Relaxed structures from a DFT study of gaseous InF3(PMe3); name: trifluoro(trimethylphosphine)indium

They can include metastable forms and fragments. An ion may have rearranged or come apart. Learned potentials proposed many of the starting structures.

The neutral form of InF3(PMe3) (3 C, 3 F, 9 H, 1 In and 1 P atoms, singlet), relaxed in ωB97X-D3(BJ):
17
pbc="F F F"
In 0.165 1.327 -2.016
F -1.097 0.428 -3.225
F 2.07 1.107 -2.453
F -0.37 3.116 -1.407
C 0.259 -1.819 -0.223
P -0.016 -0.062 0.101
C 1.205 0.43 1.34
C -1.635 0.068 0.895
H 1.261 -1.95 -0.658
H 0.176 -2.411 0.7
H -0.484 -2.167 -0.956
H 2.211 0.344 0.903
H 1.136 -0.203 2.238
H 1.036 1.481 1.615
H -2.409 -0.276 0.194
H -1.675 -0.537 1.814
H -1.832 1.123 1.138

The cation of InF3(PMe3) (3 C, 3 F, 9 H, 1 In and 1 P atoms, charge +1, doublet), relaxed in ωB97X-D3(BJ):
17
pbc="F F F"
In 0.094 2.27 -2.352
F -1.366 1.15 -1.73
F 1.518 1.563 -1.237
F 0.11 3.637 -3.66
C 0.352 -1.402 -0.796
P -0.055 -0.165 0.429
C 1.228 -0.028 1.67
C -1.668 -0.463 1.147
H 1.324 -1.16 -1.249
H 0.412 -2.388 -0.305
H -0.432 -1.425 -1.566
H 2.175 0.237 1.178
H 1.336 -0.994 2.191
H 0.964 0.751 2.399
H -2.422 -0.457 0.348
H -1.666 -1.445 1.651
H -1.903 0.321 1.88

The anion of InF3(PMe3) (3 C, 3 F, 9 H, 1 In and 1 P atoms, charge -1, doublet), relaxed in ωB97X-D3(BJ):
17
pbc="F F F"
In 0.019 1.926 -1.967
F -1.408 0.536 -2.62
F 1.982 1.185 -1.91
F -0.544 3.105 -0.342
C 0.42 -1.57 -0.67
P -0.015 0.077 -0.023
C 1.163 0.303 1.351
C -1.596 -0.223 0.835
H 1.414 -1.491 -1.133
H 0.421 -2.351 0.109
H -0.305 -1.818 -1.459
H 2.168 0.405 0.913
H 1.148 -0.533 2.07
H 0.919 1.244 1.866
H -2.353 -0.457 0.072
H -1.536 -1.044 1.57
H -1.898 0.707 1.339

The neutral form of InF2(PMe3) (3 C, 2 F, 9 H, 1 In and 1 P atoms, doublet), relaxed in ωB97X-D3(BJ):
16
pbc="F F F"
In 1.167 -2.453 0.275
F 0.801 -2.55 -1.696
F -0.521 -2.911 1.254
C 0.002 0.925 1.652
P 0.268 -0.015 0.125
C 1.097 1.112 -1.027
C -1.377 -0.295 -0.569
H -0.578 1.84 1.46
H -0.547 0.287 2.36
H 0.969 1.194 2.101
H 0.502 2.023 -1.191
H 1.234 0.585 -1.983
H 2.087 1.39 -0.635
H -1.255 -0.827 -1.524
H -1.922 0.649 -0.72
H -1.928 -0.954 0.118

The cation of InF2(PMe3) (3 C, 2 F, 9 H, 1 In and 1 P atoms, charge +1, singlet), relaxed in ωB97X-D3(BJ):
16
pbc="F F F"
In -1.478 -1.87 -0.562
F -0.974 -3.523 0.265
F -2.96 -1.619 -1.741
C -0.936 1.559 0.21
P 0.013 0.045 0.007
C 1.221 0.292 -1.305
C 0.884 -0.33 1.535
H -0.249 2.386 0.444
H -1.659 1.447 1.031
H -1.479 1.788 -0.719
H 1.832 -0.613 -1.435
H 1.878 1.131 -1.031
H 0.711 0.529 -2.251
H 1.45 -1.266 1.421
H 1.578 0.492 1.77
H 0.167 -0.447 2.36

The anion of InF2(PMe3) (3 C, 2 F, 9 H, 1 In and 1 P atoms, charge -1, singlet), relaxed in ωB97X-D3(BJ):
16
pbc="F F F"
In 2.584 -0.07 -2.177
F 0.616 0.459 -2.787
F 2.844 1.632 -0.976
C -0.029 1.379 0.143
P 0.316 -0.413 0.116
C -1.208 -1.04 -0.691
C -0.053 -0.845 1.876
H 0.8 1.897 0.647
H -0.029 1.715 -0.903
H -0.992 1.606 0.632
H -2.124 -0.642 -0.221
H -1.153 -0.721 -1.743
H -1.229 -2.141 -0.651
H -1.043 -0.476 2.198
H 0.718 -0.402 2.527
H -0.02 -1.938 2.009
